Relaxed structures: P-6m2 MoP(10-10) on I41md NbP(001)

1 cell of MoP(10-10) on 1 of NbP(001), with [1-210] along [010]; the film is strained by +4.9% and +3.2% in the plane and −2.5% along its normal. The learned potential PET-MAD placed the film on the substrate, for up to three pairs of terminations. DFT then relaxed up to 6 Å on each side of the interface, with the rest of the substrate held and the rest of the film rigid, and the same atoms of each slab alone.

The interface (5 Mo, 5 Nb and 10 P atoms), relaxed in r2SCAN+rVV10:
20
Lattice="3.3343 0 0 0 3.3343 0 0 0 40.32" pbc="T T F"
P 1.668 1.659 7.33
Nb 0.003 3.326 8.213
P 0.002 1.66 10.149
Nb 1.668 3.328 11.115
P 0 0 13.005
Nb 1.667 1.667 13.948
P 1.665 0.001 15.852
Nb 3.331 1.669 16.803
P 1.663 1.671 18.697
Nb 3.329 0.004 19.658
P 3.328 1.672 21.541
Mo 1.661 0.005 22.407
P 1.66 1.673 24.244
Mo 3.327 0.006 25.117
P 3.327 1.673 26.95
Mo 1.659 0.007 27.842
P 1.657 1.676 29.686
Mo 3.323 0.011 30.563
P 3.317 1.679 32.474
Mo 1.648 0.013 33.034

The strained slab of P-6m2 MoP(10-10) alone (5 Mo and 5 P atoms), relaxed in r2SCAN+rVV10:
10
Lattice="3.3343 0 0 0 3.3343 0 0 0 25.6" pbc="T T F"
P 3.325 1.675 6.949
Mo 1.657 0.008 7.908
P 1.657 1.675 9.683
Mo 3.325 0.008 10.556
P 3.325 1.675 12.388
Mo 1.657 0.009 13.281
P 1.655 1.678 15.125
Mo 3.321 0.012 16.002
P 3.315 1.68 17.913
Mo 1.646 0.014 18.472
